Relaxed point defects in SiN3Ga3C (P3m1)

Each is one defect in a periodic cell, named by the atoms that it adds and removes. Nearby atoms may have rearranged, and its site needn't be the most stable one. Unless it was free, the lattice is the bulk crystal's, which may come from another functional.

One interstitial N atom (C12Ga36N37Si12, charge -1), loosely relaxed in r2SCAN:
97
Lattice="0 0 10.3164 9.442 5.4513 0 0 10.9026 0" pbc="T T T"
Si 3.169 5.409 0.006
Si 0.02 5.464 0.002
Si 4.74 8.184 0.004
Si 6.356 10.934 0.005
Si 4.736 13.63 0.002
Si 1.683 8.044 0.1
Si 3.332 10.899 0.102
N 9.376 5.511 1.694
N 1.589 2.729 1.8
N 4.749 2.748 1.814
N 0.01 5.444 1.813
N 3.171 5.422 1.82
N 6.27 5.475 1.803
N 4.729 8.192 1.822
N 7.851 8.216 1.804
N 6.346 10.927 1.819
N 7.891 13.641 1.8
N 1.612 8.015 1.899
N 3.32 10.981 1.901
Ga 1.612 9.989 2.149
Ga 9.437 7.292 2.45
Ga 3.174 1.858 2.53
Ga 1.583 4.548 2.504
Ga 4.735 4.542 2.521
Ga 7.864 4.563 2.451
Ga 6.302 7.282 2.503
Ga 7.89 10.011 2.52
Ga 6.311 12.737 2.505
Ga 9.44 12.705 2.531
Ga 3.199 7.228 2.555
Ga 4.797 9.998 2.553
N 1.566 10.018 4.274
N 3.147 1.854 4.444
N 7.839 4.55 4.368
N 1.572 4.564 4.43
N 4.717 4.553 4.439
N 6.298 7.285 4.426
N 9.438 7.319 4.367
N 7.875 10.022 4.439
N 6.291 12.738 4.431
N 9.427 12.732 4.444
N 3.177 7.273 4.463
N 4.748 9.995 4.461
Ga 9.429 5.478 4.972
Ga 1.579 8.221 5.047
Ga 3.129 10.906 5.044
Ga 1.566 2.743 5.116
Ga 4.721 2.739 5.14
Ga 0.006 5.476 5.139
Ga 3.146 5.461 5.139
Ga 6.294 5.468 5.111
Ga 7.87 8.197 5.11
Ga 6.3 10.926 5.139
Ga 7.866 13.655 5.115
Ga 4.735 8.189 5.156
N 9.319 5.54 6.872
N 1.565 2.74 7.04
N 6.254 5.477 7.027
N 1.576 8.218 6.998
N 7.84 8.224 7.026
N 3.131 10.907 6.994
N 7.866 13.655 7.039
N 4.71 2.734 7.057
N 0.002 5.482 7.057
N 3.13 5.47 7.051
N 4.712 8.198 7.068
N 6.285 10.933 7.052
Ga 1.455 10.083 7.524
Ga 7.841 4.579 7.718
Ga 9.411 7.301 7.718
Ga 1.568 4.556 7.759
Ga 4.699 4.556 7.75
Ga 0.019 7.318 7.753
Ga 3.131 7.296 7.76
Ga 6.286 7.29 7.751
Ga 4.702 10.019 7.759
Ga 7.862 10.03 7.75
Ga 3.128 12.702 7.754
Ga 6.294 12.743 7.759
N 1.001 10.368 9.279
C 1.584 4.541 9.789
C 4.701 4.52 9.776
C 7.74 4.573 9.756
C 3.216 7.185 9.792
C 0.043 7.295 9.789
C 6.291 7.287 9.783
C 9.362 7.396 9.754
C 4.842 10.003 9.791
C 7.89 10.05 9.776
C 3.159 12.695 9.792
C 6.316 12.739 9.788
Si 9.221 5.599 10.203
C 1.93 9.804 10.215
Si 1.567 2.716 10.304
Si 6.228 5.465 10.31
Si 7.835 8.256 10.311
Si 7.89 13.664 10.304

One interstitial N atom (C12Ga36N37Si12, charge -3), loosely relaxed in r2SCAN:
97
Lattice="0 0 10.3164 9.442 5.4513 0 0 10.9026 0" pbc="T T T"
Si 0.014 5.445 0.012
Si 3.132 5.441 0.012
Si 6.31 5.444 0.011
Si 4.722 8.194 0.013
Si 6.279 10.894 0.011
Si 7.87 13.647 0.012
Si 0.142 0.082 0.133
Si 1.574 2.563 0.132
Si 3.009 10.982 0.131
N 1.582 11.808 0.955
N 4.69 2.709 1.809
N 6.227 5.422 1.823
N 3.152 5.524 1.824
N 4.78 8.132 1.826
N 1.573 8.215 1.808
N 7.896 8.162 1.809
N 6.361 10.872 1.824
N 9.433 10.978 1.824
N 7.809 13.587 1.824
N 1.568 2.997 1.937
N 9.205 5.323 1.939
N 3.388 10.766 1.936
Ga 0.095 1.763 2.437
Ga 3.044 1.758 2.429
Ga 1.574 10.115 2.429
Ga 4.656 4.526 2.499
Ga 6.34 7.222 2.499
Ga 3.161 7.332 2.5
Ga 7.93 9.979 2.5
Ga 6.247 12.674 2.499
Ga 9.425 12.785 2.499
Ga 7.724 4.461 2.567
Ga 1.571 4.709 2.567
Ga 4.866 9.909 2.569
N 0.005 1.812 4.409
N 3.137 1.813 4.405
N 4.702 4.546 4.433
N 3.157 7.282 4.434
N 6.3 7.251 4.433
N 1.571 10.005 4.405
N 7.884 9.997 4.434
N 6.286 12.703 4.433
N 9.428 12.735 4.432
N 7.818 4.515 4.486
N 1.571 4.599 4.486
N 4.768 9.964 4.487
Ga 1.572 2.737 5.091
Ga 4.703 2.717 5.098
Ga 9.429 5.445 5.094
Ga 1.572 8.196 5.097
Ga 7.882 8.168 5.1
Ga 3.155 10.897 5.09
Ga 6.275 5.443 5.157
Ga 3.149 5.471 5.156
Ga 4.737 8.163 5.157
Ga 6.312 10.896 5.155
Ga 9.437 10.925 5.156
Ga 7.85 13.617 5.156
N 1.572 2.729 7.017
N 4.739 2.737 7.013
N 9.436 5.449 7.019
N 1.575 8.156 7.011
N 7.85 8.189 7.014
N 3.15 10.901 7.015
N 3.149 5.452 7.069
N 6.291 5.455 7.07
N 4.72 8.173 7.07
N 6.296 10.906 7.068
N 9.438 10.904 7.068
N 7.87 13.624 7.069
Ga 3.155 1.822 7.736
Ga 9.431 7.273 7.737
Ga 1.572 9.983 7.735
Ga 1.571 4.52 7.799
Ga 4.719 4.537 7.775
Ga 7.884 4.552 7.8
Ga 0.006 7.272 7.774
Ga 3.141 7.271 7.775
Ga 6.299 7.273 7.775
Ga 4.7 10.005 7.798
Ga 7.867 9.988 7.775
Ga 6.288 12.723 7.775
C 3.234 1.868 9.699
C 9.356 7.319 9.703
C 1.574 9.894 9.698
C 1.571 4.524 9.813
C 4.726 4.553 9.797
C 7.886 4.554 9.814
C 3.154 7.255 9.798
C 6.28 7.27 9.797
C 4.703 10.002 9.811
C 7.859 10.007 9.797
C 6.307 12.72 9.798
C 9.436 12.709 9.796
Si 4.727 2.73 10.298
Si 1.574 8.169 10.297
Si 7.86 8.182 10.298

One interstitial N atom (C12Ga36N37Si12, charge +2, atomic moments summing to 0.7 μB), loosely relaxed in r2SCAN:
97
Lattice="0 0 10.3164 9.442 5.4513 0 0 10.9026 0" pbc="T T T"
Si 1.575 2.735 0.006
Si 0.012 5.444 0
Si 3.165 5.405 0
Si 4.754 8.176 0.011
Si 6.361 10.939 -0.001
Si 7.876 13.649 0.007
Si 1.648 7.927 0.087
Si 3.419 10.985 0.082
N 9.437 5.473 1.746
N 1.58 2.735 1.804
N 4.731 2.738 1.804
N 0.008 5.463 1.806
N 3.154 5.453 1.807
N 6.285 5.471 1.802
N 1.591 8.16 1.841
N 4.728 8.192 1.812
N 7.861 8.204 1.803
N 3.183 10.922 1.835
N 6.31 10.925 1.806
N 7.878 13.646 1.805
Ga 3.156 1.86 2.518
Ga 4.724 4.549 2.513
Ga 1.577 4.557 2.51
Ga 7.848 4.551 2.494
Ga 3.191 7.255 2.533
Ga 6.302 7.283 2.511
Ga 9.44 7.312 2.494
Ga 1.576 10.009 2.49
Ga 4.766 9.992 2.531
Ga 7.876 10.015 2.514
Ga 6.3 12.738 2.511
Ga 9.422 12.716 2.52
N 3.149 1.846 4.427
N 1.571 4.559 4.426
N 4.716 4.558 4.425
N 7.848 4.556 4.403
N 3.159 7.28 4.438
N 6.293 7.288 4.425
N 9.436 7.307 4.403
N 1.563 10.02 4.416
N 4.734 10.008 4.435
N 7.87 10.019 4.426
N 6.295 12.741 4.426
N 9.434 12.734 4.428
Ga 9.395 5.497 5.039
Ga 1.572 2.747 5.117
Ga 4.728 2.749 5.12
Ga 0.001 5.464 5.12
Ga 3.145 5.457 5.119
Ga 6.28 5.473 5.11
Ga 1.574 8.169 5.075
Ga 4.729 8.193 5.127
Ga 7.858 8.206 5.109
Ga 3.172 10.937 5.073
Ga 6.306 10.93 5.118
Ga 7.865 13.647 5.116
N 1.569 2.736 7.043
N 4.718 2.74 7.041
N 0.003 5.473 7.041
N 3.136 5.469 7.036
N 6.269 5.477 7.029
N 9.363 5.515 6.969
N 1.572 8.192 7.026
N 4.713 8.199 7.049
N 7.848 8.213 7.028
N 3.153 10.924 7.023
N 6.293 10.931 7.036
N 7.872 13.654 7.043
Ga 1.516 10.049 7.351
Ga 3.147 1.84 7.739
Ga 1.571 4.559 7.741
Ga 4.706 4.558 7.731
Ga 7.822 4.565 7.718
Ga 3.154 7.274 7.732
Ga 6.29 7.289 7.739
Ga 9.414 7.324 7.721
Ga 4.738 10.01 7.729
Ga 7.864 10.024 7.733
Ga 6.293 12.74 7.741
Ga 9.436 12.733 7.737
N 1.047 10.354 9.403
C 1.582 4.541 9.778
C 4.713 4.535 9.767
C 7.78 4.563 9.762
C 3.21 7.209 9.776
C 0.023 7.282 9.781
C 6.297 7.284 9.778
C 9.39 7.366 9.764
C 4.823 9.995 9.773
C 7.886 10.033 9.768
C 3.163 12.715 9.781
C 6.315 12.74 9.778
C 1.997 9.761 9.958
Si 4.749 2.745 10.315
Si 6.234 5.471 10.315
Si 9.148 5.641 10.314
Si 7.834 8.248 10.315

One interstitial N atom (C12Ga36N37Si12, charge -2, atomic moments summing to 0.7 μB), loosely relaxed in r2SCAN:
97
Lattice="0 0 10.3164 9.442 5.4513 0 0 10.9026 0" pbc="T T T"
Si 0.006 5.435 0.015
Si 3.14 5.432 0.014
Si 6.31 5.457 0.013
Si 4.708 8.189 0.017
Si 6.278 10.909 0.016
Si 7.882 13.642 0.015
Si 0.098 0.066 0.078
Si 1.572 2.589 0.068
Si 3.053 10.965 0.081
N 1.579 11.799 0.661
N 4.719 2.725 1.812
N 6.268 5.442 1.828
N 3.147 5.475 1.83
N 1.574 8.185 1.81
N 4.741 8.158 1.832
N 7.868 8.178 1.811
N 6.321 10.893 1.831
N 9.44 10.93 1.831
N 7.848 13.613 1.83
N 1.571 2.846 1.924
N 9.317 5.388 1.931
N 3.276 10.833 1.934
Ga 0.013 1.806 2.5
Ga 4.696 4.54 2.507
Ga 6.308 7.248 2.507
Ga 3.152 7.29 2.508
Ga 1.573 10.028 2.488
Ga 7.892 9.992 2.509
Ga 3.129 12.703 2.498
Ga 6.28 12.702 2.508
Ga 9.434 12.744 2.507
Ga 7.793 4.502 2.56
Ga 1.572 4.615 2.554
Ga 4.797 9.949 2.563
N 3.151 1.82 4.439
N 4.712 4.552 4.435
N 3.155 7.271 4.436
N 6.291 7.26 4.436
N 9.434 7.272 4.44
N 1.572 9.992 4.434
N 7.874 10.003 4.437
N 6.297 12.71 4.436
N 9.431 12.724 4.435
N 7.836 4.526 4.478
N 1.569 4.575 4.474
N 4.752 9.973 4.481
Ga 1.573 2.734 5.115
Ga 4.727 2.731 5.111
Ga 9.432 5.447 5.115
Ga 1.573 8.174 5.111
Ga 7.861 8.182 5.115
Ga 3.155 10.897 5.112
Ga 3.147 5.459 5.153
Ga 6.284 5.451 5.155
Ga 4.726 8.167 5.159
Ga 6.303 10.902 5.157
Ga 9.438 10.913 5.157
Ga 7.861 13.622 5.155
N 1.572 2.726 7.03
N 4.75 2.744 7.017
N 9.438 5.451 7.029
N 1.574 8.147 7.018
N 7.838 8.196 7.02
N 3.149 10.903 7.027
N 3.148 5.446 7.069
N 6.296 5.458 7.07
N 4.714 8.176 7.073
N 6.29 10.91 7.071
N 9.438 10.899 7.071
N 7.874 13.629 7.07
Ga 3.167 1.828 7.724
Ga 9.418 7.28 7.726
Ga 1.572 9.975 7.723
Ga 1.571 4.52 7.797
Ga 4.724 4.541 7.775
Ga 7.883 4.554 7.797
Ga 0.005 7.267 7.775
Ga 3.14 7.264 7.776
Ga 6.293 7.275 7.777
Ga 4.7 10.005 7.797
Ga 7.86 9.994 7.777
Ga 6.294 12.727 7.777
C 9.317 7.337 9.681
C 1.573 9.866 9.679
C 3.27 12.787 9.679
C 1.571 4.519 9.819
C 4.737 4.561 9.801
C 7.884 4.554 9.819
C 3.151 7.244 9.803
C 6.267 7.278 9.802
C 4.703 10.004 9.821
C 7.847 10.015 9.802
C 6.319 12.728 9.803
C 9.437 12.698 9.801
Si 4.75 2.744 10.296
Si 1.574 8.149 10.297
Si 7.836 8.197 10.295

One interstitial C atom (C13Ga36N36Si12, charge +2), loosely relaxed in r2SCAN:
97
Lattice="0 0 10.3164 9.442 5.4513 0 0 10.9026 0" pbc="T T T"
Si 6.253 5.425 0.024
Si 3.175 5.51 0.02
Si 1.55 8.147 0.015
Si 4.641 8.192 0.018
Si 3.131 10.899 0.025
Si 6.258 10.895 0.015
Si 9.435 10.892 0.026
Si 7.837 13.547 0.016
Si 4.78 13.622 0.019
Si 1.907 2.924 0.058
Si 7.583 8.24 0.086
Si 9.351 16.063 0.085
N 1.601 2.742 1.797
N 6.28 5.443 1.823
N 3.149 5.463 1.824
N 1.554 8.167 1.821
N 4.695 8.177 1.825
N 7.831 8.168 1.831
N 3.126 10.898 1.823
N 6.278 10.889 1.821
N 9.431 10.888 1.824
N 4.729 13.623 1.823
N 7.854 13.604 1.822
N 9.414 16.322 1.831
Ga 0.001 1.815 2.486
Ga 4.707 4.534 2.529
Ga 1.572 4.571 2.528
Ga 6.243 7.244 2.541
Ga 3.128 7.273 2.536
Ga 1.575 9.972 2.531
Ga 4.705 9.988 2.527
Ga 7.854 10.009 2.531
Ga 3.169 12.702 2.527
Ga 6.286 12.701 2.535
Ga 9.428 12.711 2.528
Ga 7.819 15.411 2.54
N 4.712 4.536 4.443
N 1.567 4.552 4.435
N 3.132 7.266 4.446
N 6.269 7.258 4.447
N 9.438 7.265 4.417
N 1.569 9.983 4.44
N 4.708 9.99 4.443
N 7.857 9.993 4.44
N 3.155 12.709 4.434
N 6.288 12.707 4.446
N 9.433 12.708 4.443
N 7.848 15.431 4.445
Ga 1.596 2.736 5.069
Ga 6.28 5.441 5.139
Ga 3.148 5.453 5.131
Ga 1.56 8.164 5.136
Ga 4.698 8.178 5.133
Ga 7.836 8.179 5.087
Ga 3.139 10.895 5.135
Ga 6.279 10.895 5.135
Ga 9.431 10.897 5.135
Ga 4.726 13.625 5.129
Ga 7.86 13.61 5.131
Ga 9.43 16.323 5.087
N 1.613 2.747 7.008
N 7.841 8.177 7.031
N 4.728 13.628 7.049
N 7.863 13.612 7.049
N 9.426 16.331 7.033
N 6.29 5.448 7.062
N 3.153 5.459 7.05
N 1.558 8.171 7.057
N 4.709 8.18 7.051
N 3.129 10.901 7.061
N 6.283 10.891 7.056
N 9.434 10.887 7.062
Ga 0.01 1.824 7.417
Ga 1.585 4.567 7.739
Ga 3.137 7.275 7.749
Ga 6.262 7.26 7.744
Ga 1.563 9.98 7.749
Ga 7.852 9.995 7.749
Ga 3.172 12.715 7.738
Ga 6.291 12.706 7.749
Ga 7.843 15.415 7.743
Ga 4.712 4.538 7.755
Ga 4.707 9.989 7.756
Ga 9.43 12.709 7.757
C 0.51 2.135 9.552
C 4.705 4.533 9.795
C 1.619 4.632 9.784
C 6.173 7.249 9.788
C 3.118 7.293 9.785
C 1.537 9.983 9.793
C 4.689 9.99 9.794
C 7.845 9.967 9.795
C 3.234 12.714 9.782
C 6.294 12.678 9.784
C 9.422 12.693 9.794
C 7.788 15.342 9.787
C 8.923 6.954 9.877

One interstitial C atom (C13Ga36N36Si12, charge +4), loosely relaxed in r2SCAN:
97
Lattice="0 0 10.3164 9.442 5.4513 0 0 10.9026 0" pbc="T T T"
Si 4.845 2.798 0.033
Si 6.277 5.44 0.009
Si 0.002 5.472 0.009
Si 3.144 5.476 0.01
Si 1.572 8.046 0.03
Si 4.74 8.169 0.009
Si 7.747 8.245 0.033
Si 6.315 10.891 0.01
Si 7.85 13.618 0.01
Si 1.578 2.907 0.095
Si 9.28 5.357 0.102
Si 3.307 10.814 0.097
N 4.701 2.715 1.777
N 1.575 2.755 1.834
N 6.282 5.438 1.801
N 9.414 5.435 1.839
N 0.002 5.467 1.801
N 3.141 5.468 1.802
N 1.571 8.205 1.777
N 4.735 8.172 1.802
N 7.89 8.161 1.777
N 3.175 10.889 1.835
N 6.306 10.89 1.802
N 7.85 13.625 1.802
Ga 0 1.816 2.531
Ga 3.151 1.819 2.529
Ga 7.821 4.516 2.549
Ga 1.57 4.595 2.546
Ga 4.701 4.555 2.517
Ga 6.291 7.245 2.516
Ga 3.162 7.279 2.516
Ga 1.574 9.994 2.532
Ga 4.765 9.966 2.547
Ga 7.885 10.003 2.516
Ga 6.294 12.697 2.518
Ga 9.42 12.729 2.515
N 3.149 1.819 4.426
N 4.715 4.542 4.423
N 7.854 4.535 4.44
N 1.573 4.559 4.438
N 3.146 7.274 4.422
N 6.298 7.264 4.422
N 9.44 7.269 4.428
N 1.573 9.993 4.429
N 4.734 9.986 4.439
N 7.873 9.991 4.422
N 6.291 12.717 4.423
N 9.44 12.726 4.421
Ga 1.574 2.743 5.082
Ga 4.73 2.732 5.103
Ga 9.426 5.443 5.084
Ga 3.15 5.459 5.116
Ga 6.286 5.451 5.116
Ga 1.573 8.167 5.104
Ga 4.725 8.17 5.113
Ga 7.859 8.181 5.104
Ga 3.162 10.895 5.083
Ga 6.303 10.902 5.116
Ga 9.438 10.911 5.113
Ga 7.864 13.623 5.116
N 1.575 2.744 7.015
N 4.728 2.73 7.042
N 6.291 5.449 7.038
N 0.001 5.457 7.036
N 3.149 5.458 7.039
N 1.574 8.169 7.043
N 4.726 8.175 7.036
N 7.862 8.181 7.043
N 3.165 10.894 7.016
N 6.301 10.901 7.038
N 7.865 13.626 7.039
N 9.427 16.344 7.017
Ga 3.149 1.818 7.587
Ga 9.44 7.27 7.582
Ga 1.575 9.991 7.581
Ga 7.851 4.533 7.712
Ga 1.574 4.563 7.709
Ga 4.716 4.553 7.714
Ga 3.158 7.27 7.715
Ga 6.289 7.259 7.713
Ga 4.739 9.985 7.71
Ga 7.875 10.003 7.714
Ga 6.3 12.711 7.714
Ga 9.43 12.719 7.714
C 1.565 11.804 9.605
C 0.272 1.655 9.712
C 2.868 1.655 9.706
C 1.573 10.304 9.715
C 4.694 4.543 9.759
C 7.815 4.511 9.765
C 1.573 4.603 9.763
C 6.305 7.245 9.758
C 3.159 7.298 9.76
C 4.775 9.965 9.763
C 7.899 9.991 9.76
C 6.279 12.698 9.759
C 9.428 12.742 9.759

One interstitial C atom (C13Ga36N36Si12, charge -2), loosely relaxed in r2SCAN:
97
Lattice="0 0 10.3164 9.442 5.4513 0 0 10.9026 0" pbc="T T T"
Si 4.71 2.731 0.002
Si 6.343 5.45 0.007
Si 3.192 5.503 0.003
Si 1.598 8.123 0.009
Si 7.89 8.173 0.028
Si 3.093 10.9 0.013
Si 6.244 10.918 0.011
Si 7.81 13.542 0.01
C 9.183 6.794 0.202
Si 9.393 16.008 0.185
N 4.708 2.73 1.814
N 1.627 2.81 1.763
N 6.308 5.445 1.825
N 3.174 5.466 1.814
N 1.604 8.1 1.822
N 4.708 8.178 1.811
N 3.108 10.892 1.827
N 6.231 10.92 1.822
N 9.433 10.909 1.809
N 7.808 13.533 1.826
N 7.776 8.297 1.853
N 9.417 15.967 1.98
Ga 9.417 7.151 2.172
Ga 3.11 1.828 2.474
Ga 4.718 4.544 2.5
Ga 1.571 4.568 2.485
Ga 3.171 7.249 2.521
Ga 6.303 7.281 2.492
Ga 4.698 9.987 2.506
Ga 7.837 10.047 2.506
Ga 6.238 12.695 2.532
Ga 9.432 12.715 2.504
Ga 1.61 9.892 2.584
Ga 7.789 15.33 2.588
N 9.435 7.239 4.283
N 4.712 4.54 4.429
N 1.564 4.567 4.407
N 3.144 7.267 4.444
N 6.269 7.252 4.418
N 4.71 9.991 4.434
N 7.857 10.027 4.427
N 3.15 12.706 4.4
N 9.433 12.726 4.438
N 1.59 9.969 4.493
N 6.273 12.715 4.453
N 7.825 15.416 4.497
Ga 1.548 2.717 5.015
Ga 7.878 8.17 5.018
Ga 4.697 2.726 5.126
Ga 3.139 5.446 5.121
Ga 9.428 5.464 5.087
Ga 4.722 8.177 5.126
Ga 3.144 10.906 5.143
Ga 6.284 10.893 5.14
Ga 9.431 10.901 5.127
Ga 6.276 5.454 5.15
Ga 1.567 8.159 5.157
Ga 7.854 13.606 5.16
N 1.611 2.769 6.928
N 7.836 8.201 6.94
N 4.714 2.733 7.044
N 3.159 5.467 7.036
N 9.429 5.48 7.043
N 4.715 8.189 7.042
N 9.431 10.9 7.048
N 6.291 5.454 7.066
N 1.561 8.17 7.07
N 3.132 10.907 7.062
N 6.276 10.904 7.052
N 7.863 13.613 7.068
Ga 0.01 1.905 7.648
Ga 3.118 1.835 7.741
Ga 1.579 4.552 7.741
Ga 6.31 7.287 7.743
Ga 4.719 4.548 7.77
Ga 3.153 7.274 7.76
Ga 1.543 10.002 7.774
Ga 4.705 10 7.771
Ga 7.853 9.974 7.778
Ga 6.276 12.714 7.764
Ga 9.432 12.707 7.781
Ga 7.873 15.442 7.774
C 0.088 2.375 9.505
C 3.136 1.825 9.776
C 4.734 4.551 9.797
C 1.644 4.678 9.769
C 3.184 7.281 9.782
C 6.297 7.28 9.765
C 1.574 9.907 9.798
C 4.685 10.003 9.798
C 7.799 10.058 9.807
C 6.238 12.699 9.783
C 9.43 12.706 9.803
C 7.812 15.293 9.789
Si 1.631 2.876 10.265
Si 4.73 8.19 10.309
Si 9.427 10.899 10.312

One interstitial C atom (C13Ga36N36Si12, charge +1, atomic moments summing to 0.6 μB), loosely relaxed in r2SCAN:
97
Lattice="0 0 10.3164 9.442 5.4513 0 0 10.9026 0" pbc="T T T"
Si 6.257 5.424 0.02
Si 3.178 5.509 0.018
Si 1.545 8.15 0.018
Si 4.636 8.188 0.017
Si 3.131 10.9 0.02
Si 6.263 10.887 0.011
Si 9.44 10.875 0.015
Si 4.778 13.617 0.015
Si 7.841 13.555 0.017
Si 7.608 8.182 0.051
Si 9.355 16.122 0.118
N 1.591 2.722 1.769
N 6.284 5.436 1.826
N 3.154 5.458 1.825
N 1.554 8.158 1.828
N 4.689 8.174 1.828
N 7.823 8.16 1.828
N 3.127 10.89 1.823
N 6.276 10.886 1.82
N 9.429 10.881 1.819
N 4.73 13.621 1.823
N 7.852 13.599 1.829
N 9.422 16.291 1.885
Ga 4.709 4.532 2.526
Ga 1.572 4.55 2.501
Ga 6.244 7.243 2.531
Ga 3.126 7.264 2.539
Ga 9.436 7.254 2.474
Ga 1.581 9.96 2.549
Ga 4.705 9.985 2.526
Ga 7.853 9.992 2.514
Ga 3.16 12.701 2.507
Ga 6.285 12.695 2.533
Ga 9.426 12.701 2.527
Ga 7.823 15.404 2.556
N 4.714 4.534 4.443
N 1.57 4.552 4.414
N 6.265 7.253 4.441
N 9.438 7.266 4.411
N 4.71 9.989 4.443
N 7.855 9.992 4.429
N 3.158 12.705 4.418
N 6.292 12.708 4.447
N 9.433 12.706 4.447
N 3.13 7.266 4.451
N 1.572 9.98 4.458
N 7.848 15.43 4.462
Ga 1.599 2.736 5.052
Ga 3.145 5.45 5.128
Ga 6.28 5.441 5.148
Ga 1.559 8.164 5.149
Ga 4.699 8.175 5.135
Ga 7.836 8.175 5.081
Ga 3.142 10.897 5.139
Ga 6.283 10.894 5.135
Ga 9.433 10.888 5.129
Ga 4.723 13.621 5.127
Ga 7.863 13.611 5.144
Ga 9.433 16.335 5.103
N 1.641 2.76 6.969
N 3.156 5.465 7.046
N 9.432 5.462 7.042
N 7.829 8.18 7.012
N 4.733 13.63 7.046
N 6.293 5.449 7.068
N 1.554 8.179 7.068
N 4.705 8.182 7.051
N 3.132 10.901 7.062
N 6.285 10.897 7.056
N 9.436 10.884 7.057
N 7.869 13.623 7.061
Ga 0.021 1.877 7.468
Ga 1.589 4.559 7.747
Ga 3.171 12.717 7.739
Ga 4.714 4.539 7.758
Ga 3.135 7.278 7.757
Ga 6.261 7.263 7.75
Ga 1.556 9.996 7.765
Ga 4.709 9.991 7.76
Ga 7.855 9.986 7.754
Ga 6.293 12.712 7.755
Ga 9.431 12.707 7.764
Ga 7.861 15.436 7.761
C 0.416 2.284 9.426
C 4.708 4.53 9.796
C 1.641 4.637 9.789
C 6.142 7.245 9.788
C 3.11 7.295 9.791
C 1.536 9.988 9.809
C 4.689 9.987 9.796
C 7.839 9.952 9.793
C 3.247 12.71 9.78
C 6.299 12.679 9.789
C 9.421 12.689 9.799
C 7.801 15.349 9.803
C 8.948 6.952 9.951
Si 1.857 2.878 10.313

One interstitial C atom (C13Ga36N36Si12, charge +3, atomic moments summing to 0.6 μB), loosely relaxed in r2SCAN:
97
Lattice="0 0 10.3164 9.442 5.4513 0 0 10.9026 0" pbc="T T T"
Si 4.769 2.754 0.02
Si 6.275 5.433 0.005
Si 0.006 5.477 0.005
Si 3.142 5.478 0.006
Si 1.573 8.124 0.022
Si 4.746 8.169 0.005
Si 7.82 8.204 0.022
Si 6.316 10.885 0.005
Si 7.843 13.62 0.005
Si 1.577 2.881 0.093
Si 9.306 5.372 0.095
Si 3.283 10.828 0.094
N 1.574 2.747 1.835
N 4.701 2.714 1.789
N 6.284 5.439 1.801
N 9.421 5.439 1.836
N 0.002 5.466 1.802
N 3.141 5.466 1.802
N 1.572 8.201 1.789
N 4.734 8.172 1.802
N 7.888 8.164 1.789
N 3.166 10.892 1.835
N 6.304 10.891 1.802
N 7.852 13.625 1.801
Ga 3.151 1.819 2.532
Ga 4.704 4.549 2.51
Ga 7.825 4.518 2.54
Ga 1.57 4.589 2.539
Ga 6.294 7.25 2.51
Ga 3.158 7.278 2.511
Ga 9.438 7.268 2.532
Ga 1.571 9.991 2.532
Ga 4.759 9.968 2.539
Ga 7.882 10 2.511
Ga 6.291 12.702 2.511
Ga 9.426 12.729 2.51
N 3.148 1.818 4.43
N 4.716 4.543 4.419
N 7.856 4.537 4.436
N 1.573 4.557 4.435
N 3.148 7.274 4.42
N 6.297 7.264 4.418
N 9.441 7.269 4.43
N 1.572 9.994 4.43
N 4.732 9.988 4.435
N 7.873 9.993 4.42
N 6.292 12.715 4.419
N 9.439 12.725 4.418
Ga 1.574 2.74 5.094
Ga 4.731 2.732 5.103
Ga 9.429 5.445 5.096
Ga 3.151 5.459 5.117
Ga 6.287 5.451 5.116
Ga 1.572 8.168 5.104
Ga 4.726 8.17 5.115
Ga 7.859 8.181 5.104
Ga 3.159 10.896 5.095
Ga 6.302 10.902 5.117
Ga 9.438 10.911 5.114
Ga 7.864 13.622 5.116
N 1.576 2.743 7.019
N 4.732 2.732 7.031
N 6.291 5.45 7.038
N 9.428 5.443 7.021
N 0 5.456 7.037
N 3.149 5.458 7.039
N 1.574 8.166 7.032
N 4.725 8.175 7.037
N 7.859 8.182 7.032
N 3.163 10.896 7.02
N 6.301 10.9 7.039
N 7.865 13.625 7.038
Ga 3.154 1.821 7.623
Ga 9.437 7.272 7.62
Ga 1.574 9.988 7.621
Ga 4.716 4.548 7.719
Ga 7.855 4.535 7.714
Ga 1.574 4.558 7.714
Ga 3.153 7.272 7.72
Ga 6.292 7.262 7.718
Ga 4.734 9.988 7.714
Ga 7.874 9.998 7.72
Ga 6.296 12.713 7.719
Ga 9.435 12.721 7.719
C 1.569 0.906 9.497
C 0.211 1.695 9.712
C 2.94 1.697 9.714
C 1.573 10.235 9.714
C 4.689 4.534 9.763
C 7.826 4.518 9.767
C 1.573 4.591 9.766
C 6.317 7.244 9.763
C 3.155 7.304 9.765
C 4.763 9.97 9.766
C 7.903 9.984 9.764
C 6.269 12.696 9.763
C 9.433 12.751 9.763
